Relaxed structures from a DFT study of CoCp2 adsorbed on Co/Si-terminated CoSi(100) precovered with 20.5 Co per nm²

They can include metastable forms and reference structures, such as a clean host or a free molecule. Learned potentials proposed many of the starting structures, and made any amorphous part.

A slab (C10Co97H10Si64, net moment 52.5 μB), relaxed in rev-vdW-DF2 with the first 64 atoms held:
181
Lattice="12.4992 0 0 0 12.4992 0 0 0 30" pbc="T T F"
Co 0 2.219 6
Co 6.25 2.219 6
Co 3.125 5.344 6
Co 9.374 5.344 6
Co 0 8.469 6
Co 6.25 8.469 6
Co 3.125 11.594 6
Co 9.374 11.594 6
Si 0.983 0 6.055
Si 7.232 0 6.055
Si 4.107 3.125 6.055
Si 10.357 3.125 6.055
Si 0.983 6.25 6.055
Si 7.232 6.25 6.055
Si 4.107 9.374 6.055
Si 10.357 9.374 6.055
Si 4.687 0.58 6.874
Si 10.937 0.58 6.874
Co 2.468 1.562 6.929
Co 8.718 1.562 6.929
Si 1.562 3.704 6.874
Si 7.812 3.704 6.874
Co 5.593 4.687 6.929
Co 11.842 4.687 6.929
Si 4.687 6.829 6.874
Si 10.937 6.829 6.874
Co 2.468 7.812 6.929
Co 8.718 7.812 6.929
Si 1.562 9.954 6.874
Si 7.812 9.954 6.874
Co 5.593 10.937 6.929
Co 11.842 10.937 6.929
Co 4.687 2.468 8.21
Co 10.937 2.468 8.21
Co 1.562 5.593 8.21
Co 7.812 5.593 8.21
Co 4.687 8.718 8.21
Co 10.937 8.718 8.21
Co 1.562 11.842 8.21
Co 7.812 11.842 8.21
Si 0.58 1.562 8.264
Si 6.829 1.562 8.264
Si 3.704 4.687 8.264
Si 9.954 4.687 8.264
Si 0.58 7.812 8.264
Si 6.829 7.812 8.264
Si 3.704 10.937 8.264
Si 9.954 10.937 8.264
Co 5.344 0 9.139
Co 11.594 0 9.139
Si 3.125 0.983 9.084
Si 9.374 0.983 9.084
Co 2.219 3.125 9.139
Co 8.469 3.125 9.139
Si 0 4.107 9.084
Si 6.25 4.107 9.084
Co 5.344 6.25 9.139
Co 11.594 6.25 9.139
Si 3.125 7.232 9.084
Si 9.374 7.232 9.084
Co 2.219 9.374 9.139
Co 8.469 9.374 9.139
Si 0 10.357 9.084
Si 6.25 10.357 9.084
Co 0.005 2.213 10.422
Co 6.254 2.213 10.423
Co 3.13 5.339 10.422
Co 9.38 5.341 10.421
Co 6.255 8.468 10.423
Co 12.498 8.465 10.427
Co 3.126 11.589 10.424
Co 9.38 11.59 10.428
Si 4.115 3.122 10.471
Si 10.366 3.123 10.469
Si 0.99 6.246 10.468
Si 7.242 6.252 10.472
Si 4.114 9.376 10.474
Si 10.361 9.376 10.482
Si 0.987 12.495 10.477
Si 7.239 12.494 10.477
Si 4.678 0.57 11.295
Si 10.928 0.569 11.3
Co 2.48 1.556 11.343
Co 8.728 1.558 11.344
Si 1.554 3.696 11.293
Si 7.8 3.7 11.291
Co 5.603 4.683 11.341
Co 11.855 4.681 11.34
Si 4.678 6.825 11.293
Si 10.922 6.826 11.303
Co 2.48 7.806 11.34
Si 1.548 9.95 11.298
Si 7.805 9.946 11.308
Co 8.733 7.805 11.353
Co 5.604 10.928 11.352
Co 11.847 10.933 11.357
Co 4.71 2.462 12.605
Co 10.966 2.469 12.601
Co 1.586 5.587 12.602
Co 7.839 5.588 12.602
Co 4.702 8.712 12.609
Co 10.954 8.72 12.629
Co 1.577 11.837 12.615
Co 7.831 11.84 12.614
Si 0.607 1.517 12.7
Si 6.852 1.511 12.71
Si 3.731 4.638 12.697
Si 9.982 4.644 12.694
Si 0.602 7.753 12.68
Si 6.86 7.768 12.702
Si 3.726 10.886 12.711
Si 9.979 10.873 12.75
Co 11.549 0.006 13.512
Si 9.41 1.043 13.54
Co 2.17 3.13 13.501
Co 8.412 3.14 13.495
Co 11.548 6.243 13.498
Co 5.289 6.258 13.498
Co 2.167 9.373 13.496
Co 8.396 9.381 13.516
Co 5.284 12.495 13.499
Si 3.154 1.023 13.559
Si 0.032 4.151 13.559
Si 6.272 4.152 13.555
Si 3.15 7.27 13.56
Si 9.418 7.291 13.608
Si 0.017 10.4 13.593
Si 6.287 10.38 13.577
Co 0.092 2.243 14.807
Co 6.327 2.249 14.812
Co 3.196 5.345 14.799
Co 9.466 5.333 14.802
Co 0.081 8.444 14.758
Co 6.286 8.43 14.793
Co 3.194 11.617 14.818
Co 9.441 11.69 14.801
Co 4.063 3.053 14.99
Co 10.315 3.074 14.978
Co 7.192 6.135 14.974
Co 0.935 6.17 14.994
Co 4.046 9.325 15.005
Co 10.274 9.296 15.035
Co 0.934 12.445 15.005
Co 7.163 12.466 14.985
Co 2.366 1.611 15.635
Co 8.617 1.629 15.606
Co 5.463 4.743 15.631
Co 8.492 7.84 15.636
Co 2.344 7.864 15.624
Co 5.481 10.99 15.627
Co 4.704 0.78 15.706
Co 10.966 0.823 15.701
Co 1.595 3.892 15.716
Co 7.822 3.906 15.707
Co 11.765 4.702 15.651
Co 4.673 7.022 15.7
Co 10.971 6.998 15.688
Co 1.565 10.145 15.678
Co 11.707 11.044 15.655
Co 7.79 10.225 15.76
C 10.151 8.432 17.013
C 10.386 9.952 16.979
H 11.379 10.379 17.346
H 11.009 7.761 17.366
C 9.092 10.592 17.36
C 8.799 8.238 17.65
C 8.127 9.534 17.737
H 9.024 11.635 17.666
H 8.433 7.3 18.068
H 7.187 9.692 18.264
Co 9.834 9.394 18.945
H 0.022 9.803 19.751
C 11.516 9.645 20.136
H 11.37 7.405 20.246
H 10.71 11.737 20.297
C 10.906 8.377 20.392
C 10.558 10.667 20.419
C 9.566 8.615 20.837
C 9.352 10.03 20.853
H 8.833 7.855 21.096
H 8.425 10.531 21.12

A slab (C10Co97H10Si64, net moment 53.5 μB), relaxed in rev-vdW-DF2 with the first 64 atoms held:
181
Lattice="12.4992 0 0 0 12.4992 0 0 0 30" pbc="T T F"
Co 0 2.219 6
Co 6.25 2.219 6
Co 3.125 5.344 6
Co 9.374 5.344 6
Co 0 8.469 6
Co 6.25 8.469 6
Co 3.125 11.594 6
Co 9.374 11.594 6
Si 0.983 0 6.055
Si 7.232 0 6.055
Si 4.107 3.125 6.055
Si 10.357 3.125 6.055
Si 0.983 6.25 6.055
Si 7.232 6.25 6.055
Si 4.107 9.374 6.055
Si 10.357 9.374 6.055
Si 4.687 0.58 6.874
Si 10.937 0.58 6.874
Co 2.468 1.562 6.929
Co 8.718 1.562 6.929
Si 1.562 3.704 6.874
Si 7.812 3.704 6.874
Co 5.593 4.687 6.929
Co 11.842 4.687 6.929
Si 4.687 6.829 6.874
Si 10.937 6.829 6.874
Co 2.468 7.812 6.929
Co 8.718 7.812 6.929
Si 1.562 9.954 6.874
Si 7.812 9.954 6.874
Co 5.593 10.937 6.929
Co 11.842 10.937 6.929
Co 4.687 2.468 8.21
Co 10.937 2.468 8.21
Co 1.562 5.593 8.21
Co 7.812 5.593 8.21
Co 4.687 8.718 8.21
Co 10.937 8.718 8.21
Co 1.562 11.842 8.21
Co 7.812 11.842 8.21
Si 0.58 1.562 8.264
Si 6.829 1.562 8.264
Si 3.704 4.687 8.264
Si 9.954 4.687 8.264
Si 0.58 7.812 8.264
Si 6.829 7.812 8.264
Si 3.704 10.937 8.264
Si 9.954 10.937 8.264
Co 5.344 0 9.139
Co 11.594 0 9.139
Si 3.125 0.983 9.084
Si 9.374 0.983 9.084
Co 2.219 3.125 9.139
Co 8.469 3.125 9.139
Si 0 4.107 9.084
Si 6.25 4.107 9.084
Co 5.344 6.25 9.139
Co 11.594 6.25 9.139
Si 3.125 7.232 9.084
Si 9.374 7.232 9.084
Co 2.219 9.374 9.139
Co 8.469 9.374 9.139
Si 0 10.357 9.084
Si 6.25 10.357 9.084
Co 0.006 2.217 10.425
Co 6.254 2.216 10.423
Co 3.129 5.34 10.423
Co 9.377 5.34 10.426
Co 0.003 8.465 10.424
Co 6.252 8.464 10.425
Co 3.128 11.589 10.423
Co 9.381 11.59 10.424
Si 0.99 0 10.474
Si 4.116 3.126 10.474
Si 10.365 3.125 10.472
Si 0.989 6.249 10.474
Si 7.237 6.246 10.477
Si 4.113 9.371 10.473
Si 10.363 9.374 10.475
Si 7.241 12.496 10.469
Si 4.676 0.573 11.292
Si 10.931 0.574 11.296
Co 2.479 1.56 11.346
Co 8.733 1.56 11.342
Si 1.553 3.7 11.297
Si 7.8 3.697 11.306
Co 11.852 4.683 11.347
Si 4.678 6.818 11.3
Si 10.926 6.824 11.295
Co 2.477 7.806 11.346
Co 8.724 7.805 11.348
Si 1.551 9.948 11.295
Si 7.801 9.945 11.296
Co 5.603 10.931 11.343
Co 11.853 10.933 11.346
Co 5.61 4.676 11.355
Co 4.712 2.462 12.608
Co 10.963 2.466 12.607
Co 1.583 5.59 12.611
Co 7.828 5.587 12.615
Co 4.703 8.714 12.606
Co 10.957 8.715 12.609
Co 1.585 11.841 12.609
Co 7.835 11.837 12.602
Si 0.609 1.516 12.71
Si 6.86 1.512 12.683
Si 3.73 4.636 12.702
Si 9.976 4.635 12.709
Si 0.603 7.763 12.709
Si 6.845 7.76 12.712
Si 3.728 10.887 12.705
Si 9.98 10.89 12.709
Co 5.295 0.003 13.493
Co 11.543 0.007 13.505
Si 9.406 1.026 13.549
Co 2.171 3.136 13.51
Co 8.417 3.138 13.517
Co 5.283 6.231 13.495
Co 11.537 6.251 13.501
Co 2.162 9.378 13.499
Co 8.416 9.38 13.504
Si 3.157 1.028 13.559
Si 0.03 4.15 13.561
Si 6.277 4.146 13.631
Si 3.154 7.269 13.567
Si 9.406 7.267 13.555
Si 0.031 10.402 13.564
Si 6.277 10.4 13.56
Co 0.074 2.237 14.813
Co 6.338 2.161 14.77
Co 3.196 5.345 14.811
Co 9.438 5.344 14.812
Co 0.071 8.49 14.814
Co 6.329 8.501 14.816
Co 3.194 11.614 14.807
Co 9.455 11.614 14.815
Co 4.097 3.08 14.987
Co 10.305 3.057 14.998
Co 0.933 6.194 14.997
Co 7.176 6.205 14.959
Co 4.051 9.326 14.989
Co 10.307 9.32 14.998
Co 7.185 12.404 14.994
Co 0.94 12.451 15.001
Co 2.368 1.646 15.622
Co 8.62 1.58 15.602
Co 11.727 4.744 15.626
Co 2.342 7.88 15.633
Co 8.616 7.862 15.612
Co 5.479 10.985 15.644
Co 11.739 10.994 15.633
Co 4.686 0.771 15.685
Co 10.957 0.778 15.713
Co 1.561 3.916 15.706
Co 7.777 3.908 15.743
Co 10.946 7.026 15.693
Co 4.664 7.069 15.662
Co 7.834 10.146 15.717
Co 1.576 10.162 15.704
Co 5.47 4.782 15.77
C 6.483 3.845 17.528
H 6.168 2.805 17.599
C 7.876 4.311 17.809
C 5.591 4.971 17.902
H 8.747 3.674 17.965
H 4.523 4.886 18.097
C 7.794 5.683 18.258
C 6.423 6.08 18.317
H 8.648 6.314 18.493
H 6.059 7.067 18.597
Co 6.778 4.561 19.573
H 7.891 2.164 20.609
H 5.2 2.419 20.567
C 7.332 3.054 20.889
C 5.907 3.189 20.866
C 7.893 4.303 21.292
C 5.583 4.525 21.251
H 4.585 4.951 21.307
H 8.952 4.53 21.384
C 6.812 5.22 21.502
H 6.906 6.263 21.791

A slab (C10Co97H10Si64, net moment 52.8 μB), relaxed in rev-vdW-DF2 with the first 64 atoms held:
181
Lattice="12.4992 0 0 0 12.4992 0 0 0 30" pbc="T T F"
Co 0 2.219 6
Co 6.25 2.219 6
Co 3.125 5.344 6
Co 9.374 5.344 6
Co 0 8.469 6
Co 6.25 8.469 6
Co 3.125 11.594 6
Co 9.374 11.594 6
Si 0.983 0 6.055
Si 7.232 0 6.055
Si 4.107 3.125 6.055
Si 10.357 3.125 6.055
Si 0.983 6.25 6.055
Si 7.232 6.25 6.055
Si 4.107 9.374 6.055
Si 10.357 9.374 6.055
Si 4.687 0.58 6.874
Si 10.937 0.58 6.874
Co 2.468 1.562 6.929
Co 8.718 1.562 6.929
Si 1.562 3.704 6.874
Si 7.812 3.704 6.874
Co 5.593 4.687 6.929
Co 11.842 4.687 6.929
Si 4.687 6.829 6.874
Si 10.937 6.829 6.874
Co 2.468 7.812 6.929
Co 8.718 7.812 6.929
Si 1.562 9.954 6.874
Si 7.812 9.954 6.874
Co 5.593 10.937 6.929
Co 11.842 10.937 6.929
Co 4.687 2.468 8.21
Co 10.937 2.468 8.21
Co 1.562 5.593 8.21
Co 7.812 5.593 8.21
Co 4.687 8.718 8.21
Co 10.937 8.718 8.21
Co 1.562 11.842 8.21
Co 7.812 11.842 8.21
Si 0.58 1.562 8.264
Si 6.829 1.562 8.264
Si 3.704 4.687 8.264
Si 9.954 4.687 8.264
Si 0.58 7.812 8.264
Si 6.829 7.812 8.264
Si 3.704 10.937 8.264
Si 9.954 10.937 8.264
Co 5.344 0 9.139
Co 11.594 0 9.139
Si 3.125 0.983 9.084
Si 9.374 0.983 9.084
Co 2.219 3.125 9.139
Co 8.469 3.125 9.139
Si 0 4.107 9.084
Si 6.25 4.107 9.084
Co 5.344 6.25 9.139
Co 11.594 6.25 9.139
Si 3.125 7.232 9.084
Si 9.374 7.232 9.084
Co 2.219 9.374 9.139
Co 8.469 9.374 9.139
Si 0 10.357 9.084
Si 6.25 10.357 9.084
Co 0.005 2.215 10.42
Co 6.254 2.217 10.422
Co 3.127 5.341 10.424
Co 9.376 5.343 10.428
Co 0.001 8.464 10.425
Co 6.256 8.466 10.426
Co 3.13 11.589 10.421
Co 9.377 11.585 10.424
Si 4.116 3.126 10.472
Si 10.364 3.125 10.466
Si 0.986 6.249 10.475
Si 7.241 6.253 10.485
Si 4.116 9.373 10.473
Si 10.361 9.368 10.479
Si 0.99 12.498 10.469
Si 7.239 12.498 10.471
Si 4.677 0.577 11.292
Si 10.924 0.567 11.292
Co 2.482 1.558 11.339
Co 8.726 1.556 11.341
Si 1.552 3.699 11.294
Si 7.803 3.7 11.299
Co 5.608 4.682 11.346
Co 11.853 4.677 11.346
Si 4.677 6.825 11.294
Si 10.921 6.82 11.305
Co 2.475 7.809 11.345
Si 1.553 9.948 11.293
Si 7.804 9.943 11.305
Co 5.603 10.934 11.341
Co 11.852 10.929 11.345
Co 8.731 7.805 11.371
Co 4.712 2.468 12.606
Co 10.962 2.455 12.589
Co 1.577 5.588 12.61
Co 7.836 5.587 12.628
Co 4.707 8.715 12.607
Co 10.957 8.712 12.618
Co 1.588 11.842 12.601
Co 7.832 11.843 12.605
Si 0.608 1.512 12.692
Si 6.855 1.52 12.706
Si 3.728 4.637 12.701
Si 9.981 4.633 12.712
Si 0.6 7.761 12.712
Si 6.856 7.764 12.732
Si 3.731 10.892 12.704
Si 9.975 10.887 12.709
Co 5.286 0.013 13.496
Co 11.541 0.007 13.501
Co 2.172 3.127 13.495
Co 8.418 3.125 13.503
Co 5.28 6.247 13.49
Co 11.543 6.238 13.49
Co 2.169 9.38 13.498
Co 8.41 9.381 13.523
Si 0.037 10.405 13.547
Si 3.155 1.029 13.559
Si 9.395 1.02 13.559
Si 0.03 4.141 13.579
Si 6.292 4.147 13.567
Si 3.151 7.271 13.556
Si 6.273 10.414 13.554
Si 9.409 7.301 13.653
Co 0.098 2.201 14.799
Co 6.312 2.231 14.809
Co 3.179 5.349 14.802
Co 9.459 5.354 14.793
Co 0.089 8.517 14.81
Co 6.305 8.534 14.822
Co 3.202 11.619 14.809
Co 9.461 11.617 14.815
Co 10.351 2.979 14.93
Co 4.055 3.063 14.998
Co 0.909 6.19 14.993
Co 7.158 6.263 14.969
Co 4.043 9.328 15.001
Co 10.32 9.317 14.987
Co 0.94 12.43 14.99
Co 7.181 12.461 14.984
Co 2.368 1.604 15.64
Co 8.598 1.633 15.64
Co 5.46 4.761 15.602
Co 2.344 7.859 15.622
Co 5.469 11.011 15.627
Co 11.751 10.979 15.62
Co 4.702 0.784 15.708
Co 10.954 0.762 15.717
Co 1.56 3.89 15.693
Co 7.804 3.931 15.686
Co 11.712 4.707 15.654
Co 4.666 7.049 15.664
Co 10.978 7.065 15.695
Co 1.598 10.155 15.714
Co 7.794 10.219 15.693
Co 8.555 7.972 15.761
C 8.805 5.28 16.932
C 10.299 5.508 17.039
H 8.393 4.275 17.335
C 8.151 6.551 17.348
H 10.928 4.635 17.389
H 7.094 6.628 17.595
C 10.483 6.84 17.714
C 9.191 7.513 17.774
H 11.411 7.208 18.152
H 9.016 8.472 18.259
Co 9.233 5.87 18.982
H 7.848 3.543 19.82
H 10.544 3.611 20.081
C 8.435 4.383 20.185
C 9.858 4.421 20.319
H 6.876 5.96 20.549
C 7.922 5.662 20.567
C 10.22 5.724 20.791
H 11.233 6.075 20.974
C 9.025 6.488 20.956
H 8.966 7.522 21.285

A slab (C10Co97H10Si64, net moment 53.4 μB), relaxed in rev-vdW-DF2 with the first 64 atoms held:
181
Lattice="12.4992 0 0 0 12.4992 0 0 0 30" pbc="T T F"
Co 0 2.219 6
Co 6.25 2.219 6
Co 3.125 5.344 6
Co 9.374 5.344 6
Co 0 8.469 6
Co 6.25 8.469 6
Co 3.125 11.594 6
Co 9.374 11.594 6
Si 0.983 0 6.055
Si 7.232 0 6.055
Si 4.107 3.125 6.055
Si 10.357 3.125 6.055
Si 0.983 6.25 6.055
Si 7.232 6.25 6.055
Si 4.107 9.374 6.055
Si 10.357 9.374 6.055
Si 4.687 0.58 6.874
Si 10.937 0.58 6.874
Co 2.468 1.562 6.929
Co 8.718 1.562 6.929
Si 1.562 3.704 6.874
Si 7.812 3.704 6.874
Co 5.593 4.687 6.929
Co 11.842 4.687 6.929
Si 4.687 6.829 6.874
Si 10.937 6.829 6.874
Co 2.468 7.812 6.929
Co 8.718 7.812 6.929
Si 1.562 9.954 6.874
Si 7.812 9.954 6.874
Co 5.593 10.937 6.929
Co 11.842 10.937 6.929
Co 4.687 2.468 8.21
Co 10.937 2.468 8.21
Co 1.562 5.593 8.21
Co 7.812 5.593 8.21
Co 4.687 8.718 8.21
Co 10.937 8.718 8.21
Co 1.562 11.842 8.21
Co 7.812 11.842 8.21
Si 0.58 1.562 8.264
Si 6.829 1.562 8.264
Si 3.704 4.687 8.264
Si 9.954 4.687 8.264
Si 0.58 7.812 8.264
Si 6.829 7.812 8.264
Si 3.704 10.937 8.264
Si 9.954 10.937 8.264
Co 5.344 0 9.139
Co 11.594 0 9.139
Si 3.125 0.983 9.084
Si 9.374 0.983 9.084
Co 2.219 3.125 9.139
Co 8.469 3.125 9.139
Si 0 4.107 9.084
Si 6.25 4.107 9.084
Co 5.344 6.25 9.139
Co 11.594 6.25 9.139
Si 3.125 7.232 9.084
Si 9.374 7.232 9.084
Co 2.219 9.374 9.139
Co 8.469 9.374 9.139
Si 0 10.357 9.084
Si 6.25 10.357 9.084
Co 0.003 2.215 10.423
Co 6.257 2.215 10.423
Co 3.129 5.341 10.423
Co 9.381 5.341 10.424
Co 0.003 8.465 10.422
Co 6.251 8.464 10.425
Co 3.128 11.589 10.425
Co 9.377 11.589 10.424
Si 4.117 3.122 10.467
Si 10.364 3.125 10.473
Si 7.24 6.249 10.472
Si 0.992 6.251 10.475
Si 4.111 9.371 10.477
Si 10.363 9.374 10.474
Si 0.988 12.497 10.474
Si 7.238 12.498 10.476
Si 4.678 0.57 11.297
Si 10.925 0.574 11.295
Co 2.478 1.557 11.343
Co 8.729 1.557 11.347
Si 1.551 3.699 11.292
Si 7.806 3.698 11.296
Co 5.609 4.684 11.342
Co 11.855 4.685 11.344
Si 4.674 6.822 11.307
Si 10.927 6.825 11.296
Co 8.727 7.807 11.346
Si 1.552 9.945 11.298
Si 7.799 9.948 11.296
Co 11.85 10.931 11.345
Co 2.484 7.801 11.357
Co 5.598 10.93 11.351
Co 4.713 2.462 12.598
Co 10.96 2.467 12.608
Co 1.591 5.589 12.613
Co 7.839 5.59 12.606
Co 4.702 8.713 12.614
Co 10.955 8.714 12.611
Co 1.578 11.841 12.608
Co 7.83 11.837 12.611
Si 0.603 1.514 12.707
Si 6.857 1.514 12.709
Si 3.737 4.636 12.68
Si 9.983 4.64 12.707
Si 0.604 7.762 12.702
Si 6.849 7.757 12.705
Si 3.721 10.888 12.719
Si 9.975 10.886 12.71
Co 5.293 0.007 13.507
Co 11.535 0.003 13.499
Co 2.171 3.129 13.49
Co 8.421 3.131 13.504
Co 5.287 6.26 13.519
Co 11.546 6.26 13.507
Co 2.153 9.361 13.488
Co 8.408 9.373 13.502
Si 3.153 1.03 13.557
Si 9.406 1.026 13.565
Si 0.032 4.152 13.555
Si 6.281 4.151 13.553
Si 3.152 7.282 13.639
Si 9.403 7.273 13.563
Si 0.024 10.394 13.564
Si 6.277 10.388 13.562
Co 0.074 2.244 14.811
Co 6.335 2.239 14.815
Co 3.232 5.297 14.769
Co 9.454 5.357 14.81
Co 0.071 8.474 14.813
Co 6.299 8.453 14.81
Co 3.204 11.643 14.821
Co 9.446 11.611 14.816
Co 4.051 9.364 14.946
Co 4.065 3.029 14.983
Co 10.317 3.074 15.002
Co 0.98 6.212 14.979
Co 7.188 6.174 14.993
Co 10.302 9.316 14.999
Co 7.188 12.448 14.996
Co 0.923 12.456 14.993
Co 2.356 1.619 15.643
Co 8.619 1.617 15.637
Co 5.506 4.692 15.607
Co 11.745 4.773 15.614
Co 8.592 7.868 15.627
Co 1.544 10.195 15.65
Co 5.495 11.001 15.622
Co 11.718 10.999 15.632
Co 4.713 0.781 15.724
Co 10.954 0.785 15.703
Co 1.569 3.908 15.674
Co 7.842 3.897 15.713
Co 10.933 7.042 15.699
Co 7.81 10.148 15.692
Co 4.682 7.013 15.763
Co 2.363 7.919 15.758
C 3.706 7.834 17.552
H 3.994 8.874 17.695
C 4.647 6.696 17.793
C 2.342 7.315 17.845
H 5.703 6.81 18.037
H 1.447 7.916 18.007
C 3.844 5.559 18.208
C 2.462 5.922 18.197
H 4.234 4.569 18.441
H 1.626 5.261 18.419
Co 3.465 7.003 19.549
H 5.368 8.785 20.691
H 2.763 9.508 20.676
C 4.528 8.139 20.933
C 3.147 8.521 20.923
H 5.507 6.155 21.314
C 4.601 6.753 21.254
H 1.28 7.332 21.306
C 2.364 7.373 21.252
C 3.262 6.273 21.439
H 2.977 5.25 21.67
